Relaxed structures: Fm-3m LuS(100) on I-4 ZnGa2S4(100)

4 cells of LuS(100) on 1 of ZnGa2S4(100), with [001] along [010]; the film is strained by −1.1% and −3.2% in the plane and +0.4% along its normal. The learned potential PET-MAD placed the film on the substrate, for up to three pairs of terminations. DFT then relaxed up to 6 Å on each side of the interface, with the rest of the substrate held and the rest of the film rigid, and the same atoms of each slab alone.

The interface (14 Ga, 20 Lu, 48 S and 7 Zn atoms), relaxed in r2SCAN+rVV10:
89
Lattice="5.2788 0 0 0 10.3367 0 0 0 46.08" pbc="T T F"
S 1.373 1.212 7.059
S 3.924 3.956 7.171
Ga 2.604 2.518 8.299
Zn 0.304 0.399 8.782
Ga 4.95 4.748 8.894
S 3.95 6.545 9.812
S 3.9 1.396 9.918
S 1.371 3.785 9.903
S 1.383 8.983 9.855
Zn 2.616 5.214 11.237
Ga 0.016 7.769 11.211
Ga 2.666 10.332 11.202
S 1.312 1.339 12.476
S 4.01 3.832 12.515
S 3.907 8.981 12.548
S 1.33 6.544 12.611
Zn 0 0 13.854
Ga 2.639 2.584 13.854
Ga 0 5.168 13.854
S 3.942 6.524 15.113
S 3.976 1.356 15.233
S 1.26 3.813 15.191
S 1.38 8.981 15.156
Ga 2.639 0 16.493
Zn 2.639 5.168 16.493
Ga 0 7.753 16.493
S 1.302 1.356 17.753
S 4.019 3.813 17.796
S 3.899 8.981 17.83
S 1.337 6.524 17.873
Zn 0 0 19.133
Ga 2.639 2.584 19.133
Ga 0 5.168 19.133
S 3.935 6.518 20.407
S 1.359 8.933 20.403
S 3.991 1.334 20.507
S 1.27 3.824 20.466
Ga 2.66 10.252 21.682
Ga 0.04 7.679 21.786
Zn 2.59 5.191 21.852
S 1.447 1.354 22.957
S 4.134 3.879 22.976
S 3.891 8.931 23.112
S 1.261 6.529 23.268
Zn 5.086 0.285 23.998
Ga 2.805 2.654 24.288
Ga 4.837 5.415 24.68
S 1.514 4.011 25.538
S 4.107 1.383 25.684
Lu 3.131 5.444 27.196
Lu 0.508 2.898 27.742
S 3.2 8.034 27.927
S 0.663 0.316 28.032
Lu 3.285 0.379 28.103
S 0.488 5.514 28.099
S 3.168 3.026 28.224
Lu 0.556 8.087 28.261
Lu 0.594 0.317 30.738
S 0.574 2.913 30.695
S 3.192 5.506 30.749
Lu 3.213 8.089 30.719
S 3.229 0.337 30.783
Lu 3.214 2.918 30.833
Lu 0.553 5.518 30.777
S 0.577 8.083 30.821
S 0.577 0.336 33.468
Lu 3.216 0.336 33.468
Lu 0.577 2.92 33.468
S 3.216 2.92 33.468
S 0.577 5.505 33.468
Lu 3.216 5.505 33.468
Lu 0.577 8.089 33.468
S 3.216 8.089 33.468
S 3.215 0.336 36.106
S 0.576 2.92 36.106
S 3.215 5.504 36.106
S 0.576 8.088 36.106
Lu 0.576 0.335 36.181
Lu 3.216 2.919 36.181
Lu 0.576 5.503 36.181
Lu 3.216 8.087 36.181
Lu 3.216 0.335 38.673
Lu 0.577 2.919 38.673
Lu 3.216 5.503 38.673
Lu 0.577 8.087 38.673
S 0.577 0.335 39.037
S 3.216 2.919 39.037
S 0.577 5.504 39.037
S 3.216 8.088 39.037

The strained slab of Fm-3m LuS(100) alone (20 Lu and 20 S atoms), relaxed in r2SCAN+rVV10:
40
Lattice="5.2788 0 0 0 10.3367 0 0 0 25.6" pbc="T T F"
S 0.561 0.328 7.2
S 3.2 2.912 7.2
S 0.561 5.497 7.2
S 3.2 8.081 7.2
Lu 3.2 0.328 7.627
Lu 0.561 2.912 7.627
Lu 3.2 5.497 7.627
Lu 0.561 8.081 7.627
Lu 0.562 0.33 10.006
Lu 3.201 2.915 10.006
Lu 0.562 5.499 10.006
Lu 3.201 8.083 10.006
S 3.201 0.331 10.194
S 0.562 2.915 10.194
S 3.201 5.499 10.194
S 0.562 8.083 10.194
S 0.563 0.333 12.802
Lu 3.203 0.333 12.802
Lu 0.563 2.917 12.802
S 3.203 2.917 12.802
S 0.563 5.501 12.802
Lu 3.203 5.501 12.802
Lu 0.563 8.085 12.802
S 3.203 8.085 12.802
S 3.201 0.333 15.44
S 0.562 2.917 15.44
S 3.201 5.501 15.44
S 0.562 8.085 15.44
Lu 0.563 0.332 15.515
Lu 3.202 2.916 15.515
Lu 0.563 5.5 15.515
Lu 3.202 8.084 15.515
Lu 3.202 0.332 18.007
Lu 0.563 2.916 18.007
Lu 3.202 5.5 18.007
Lu 0.563 8.084 18.007
S 0.564 0.332 18.371
S 3.203 2.916 18.371
S 0.564 5.5 18.371
S 3.203 8.085 18.371
